Relaxed crystal structures

Li5ScS4 (R3m), relaxed in r2SCAN:
{"group": "R3m", "cell": {"a": 3.887, "c": 39.141}, "sites": [["Sc", "3a", 0, 0, 0], ["S", "3a", 0, 0, 0.3636], ["S", "3a", 0, 0, 0.7871], ["S", "3a", 0, 0, 0.2068], ["S", "3a", 0, 0, 0.626], ["Li", "3a", 0, 0, 0.4291], ["Li", "3a", 0, 0, 0.1387], ["Li", "3a", 0, 0, 0.848], ["Li", "3a", 0, 0, 0.5578], ["Li", "3a", 0, 0, 0.2676]]}

Li5ScS4 (R-3m), no spin, relaxed in r2SCAN:
{"group": "R-3m", "cell": {"a": 3.914, "c": 76.588}, "sites": [["Sc", "6c", 0, 0, 0.4636], ["S", "6c", 0, 0, 0.355], ["S", "6c", 0, 0, 0.0651], ["S", "6c", 0, 0, 0.225], ["S", "6c", 0, 0, 0.1446], ["Li", "6c", 0, 0, 0.3227], ["Li", "6c", 0, 0, 0.0327], ["Li", "6c", 0, 0, 0.3874], ["Li", "6c", 0, 0, 0.2573], ["Li", "6c", 0, 0, 0.0977]]}

KLi4ScS4 (R3m), relaxed in r2SCAN:
{"group": "R3m", "cell": {"a": 3.943, "c": 43.259}, "sites": [["Sc", "3a", 0, 0, 0.3333], ["S", "3a", 0, 0, 0.6949], ["S", "3a", 0, 0, 0.4439], ["S", "3a", 0, 0, 0.1917], ["S", "3a", 0, 0, 0.9659], ["Li", "3a", 0, 0, 0.7504], ["Li", "3a", 0, 0, 0.1226], ["Li", "3a", 0, 0, 0.4973], ["Li", "3a", 0, 0, 0.8622], ["K", "3a", 0, 0, 0.5872]]}

Na4Li2Sc4S9 (P3m1), no spin, relaxed in r2SCAN:
{"group": "P3m1", "cell": {"a": 3.797, "c": 29.979}, "sites": [["S", "1a", 0, 0, 0], ["Li", "1b", "1/3", "2/3", 0.0023], ["Na", "1c", "2/3", "1/3", 0.0687], ["S", "1b", "1/3", "2/3", 0.1276], ["Sc", "1a", 0, 0, 0.1757], ["S", "1c", "2/3", "1/3", 0.222], ["Na", "1b", "1/3", "2/3", 0.286], ["S", "1a", 0, 0, 0.3454], ["Sc", "1c", "2/3", "1/3", 0.3934], ["S", "1b", "1/3", "2/3", 0.4397], ["Na", "1a", 0, 0, 0.5037], ["S", "1c", "2/3", "1/3", 0.5631], ["Sc", "1b", "1/3", "2/3", 0.6111], ["S", "1a", 0, 0, 0.6574], ["Na", "1c", "2/3", "1/3", 0.7215], ["S", "1b", "1/3", "2/3", 0.7808], ["Sc", "1a", 0, 0, 0.829], ["S", "1c", "2/3", "1/3", 0.8744], ["Li", "1c", "2/3", "1/3", 0.9503]]}

K4Li2Sc4S9 (P3m1), no spin, relaxed in r2SCAN:
{"group": "P3m1", "cell": {"a": 3.856, "c": 32.763}, "sites": [["S", "1a", 0, 0, 0], ["Li", "1b", "1/3", "2/3", -0.0019], ["K", "1c", "2/3", "1/3", 0.0739], ["S", "1b", "1/3", "2/3", 0.1402], ["Sc", "1a", 0, 0, 0.1832], ["S", "1c", "2/3", "1/3", 0.225], ["K", "1b", "1/3", "2/3", 0.2944], ["S", "1a", 0, 0, 0.3607], ["Sc", "1c", "2/3", "1/3", 0.4037], ["S", "1b", "1/3", "2/3", 0.4455], ["K", "1a", 0, 0, 0.5149], ["S", "1c", "2/3", "1/3", 0.5812], ["Sc", "1b", "1/3", "2/3", 0.6242], ["S", "1a", 0, 0, 0.6661], ["K", "1c", "2/3", "1/3", 0.7354], ["S", "1b", "1/3", "2/3", 0.8017], ["Sc", "1a", 0, 0, 0.8449], ["S", "1c", "2/3", "1/3", 0.8858], ["Li", "1c", "2/3", "1/3", 0.9551]]}

Cs4Li2Sc4S9 (P3m1), relaxed in r2SCAN:
{"group": "P3m1", "cell": {"a": 3.901, "c": 35.615}, "sites": [["S", "1a", 0, 0, 0], ["Li", "1b", "1/3", "2/3", 0.9982], ["Cs", "1c", "2/3", "1/3", 0.0789], ["S", "1b", "1/3", "2/3", 0.1502], ["Sc", "1a", 0, 0, 0.1894], ["S", "1c", "2/3", "1/3", 0.2273], ["Cs", "1b", "1/3", "2/3", 0.3019], ["S", "1a", 0, 0, 0.3733], ["Sc", "1c", "2/3", "1/3", 0.4124], ["S", "1b", "1/3", "2/3", 0.4503], ["Cs", "1a", 0, 0, 0.5249], ["S", "1c", "2/3", "1/3", 0.5963], ["Sc", "1b", "1/3", "2/3", 0.6355], ["S", "1a", 0, 0, 0.6733], ["Cs", "1c", "2/3", "1/3", 0.748], ["S", "1b", "1/3", "2/3", 0.8193], ["Sc", "1a", 0, 0, 0.8586], ["S", "1c", "2/3", "1/3", 0.8957], ["Li", "1c", "2/3", "1/3", 0.9596]]}

Li5Sc2Zr3S10 (P3m1), relaxed in r2SCAN:
{"group": "P3m1", "cell": {"a": 3.68, "c": 31.117}, "sites": [["S", "1b", "1/3", "2/3", 0], ["Zr", "1a", 0, 0, 0.0453], ["S", "1c", "2/3", "1/3", 0.0995], ["Li", "1b", "1/3", "2/3", 0.1271], ["Li", "1c", "2/3", "1/3", 0.1823], ["S", "1b", "1/3", "2/3", 0.2093], ["Zr", "1a", 0, 0, 0.2624], ["S", "1c", "2/3", "1/3", 0.3108], ["Li", "1b", "1/3", "2/3", 0.3629], ["S", "1a", 0, 0, 0.4116], ["Sc", "1c", "2/3", "1/3", 0.4588], ["S", "1b", "1/3", "2/3", 0.5056], ["Li", "1a", 0, 0, 0.5567], ["S", "1c", "2/3", "1/3", 0.6072], ["Sc", "1b", "1/3", "2/3", 0.6541], ["S", "1a", 0, 0, 0.7013], ["Li", "1c", "2/3", "1/3", 0.7502], ["S", "1b", "1/3", "2/3", 0.8021], ["Zr", "1a", 0, 0, 0.8524], ["S", "1c", "2/3", "1/3", 0.8981]]}

Li5ScS4 (P2221), no spin, relaxed in r2SCAN:
{"group": "P222_1", "cell": {"a": 11.519, "b": 5.662, "c": 5.664}, "sites": [["Sc", "2a", 0.1241, 0, 0], ["Li", "2b", 0.8784, 0.5, 0], ["Li", "2a", 0.3891, 0, 0], ["Li", "2a", 0.6336, 0, 0], ["Li", "2b", 0.369, 0.5, 0], ["Li", "2b", 0.6217, 0.5, 0], ["S", "2c", 0, 0.2472, 0.25], ["S", "2d", 0.5, 0.2548, 0.25], ["S", "4e", 0.2544, 0.757, 0.2413]]}

Li3ZnScS4 (Pm), relaxed in PBEsol:
{"group": "Pm", "cell": {"a": 6.626, "b": 3.777, "c": 12.949, "beta": 100.83}, "sites": [["Sc", "1a", 0, 0, 0], ["Sc", "1b", 0.5141, 0.5, 0.0062], ["S", "1a", 0.3739, 0, 0.1087], ["S", "1b", 0.8812, 0.5, 0.1011], ["Zn", "1a", 0.4433, 0, 0.2936], ["Li", "1b", 0.919, 0.5, 0.2858], ["S", "1a", 0.7886, 0, 0.3594], ["S", "1b", 0.2893, 0.5, 0.3551], ["Li", "1a", 0.1406, 0, 0.4215], ["Zn", "1a", 0.8281, 0, 0.5355], ["Li", "1b", 0.363, 0.5, 0.5452], ["S", "1a", 0.2032, 0, 0.6181], ["S", "1b", 0.7129, 0.5, 0.6161], ["Li", "1a", 0.599, 0, 0.7059], ["Li", "1b", 0.0572, 0.5, 0.6913], ["Li", "1a", 0.278, 0, 0.8135], ["S", "1a", 0.6272, 0, 0.8914], ["S", "1b", 0.1376, 0.5, 0.8858]]}

Li3ZnScS4 (Pm), relaxed in r2SCAN:
{"group": "Pm", "cell": {"a": 6.686, "b": 3.808, "c": 13.025, "beta": 100.8}, "sites": [["Sc", "1a", 0, 0, 0], ["Sc", "1b", 0.5142, 0.5, 0.0059], ["S", "1a", 0.3743, 0, 0.1087], ["S", "1b", 0.8805, 0.5, 0.1009], ["Zn", "1a", 0.4448, 0, 0.294], ["Li", "1b", 0.9196, 0.5, 0.2858], ["S", "1a", 0.7894, 0, 0.3595], ["S", "1b", 0.2906, 0.5, 0.3558], ["Li", "1a", 0.1408, 0, 0.4209], ["Zn", "1a", 0.8269, 0, 0.5351], ["Li", "1b", 0.363, 0.5, 0.5457], ["S", "1a", 0.202, 0, 0.6177], ["S", "1b", 0.713, 0.5, 0.6159], ["Li", "1a", 0.5988, 0, 0.7055], ["Li", "1b", 0.0565, 0.5, 0.6907], ["Li", "1a", 0.2778, 0, 0.8123], ["S", "1a", 0.6265, 0, 0.8907], ["S", "1b", 0.1386, 0.5, 0.8852]]}
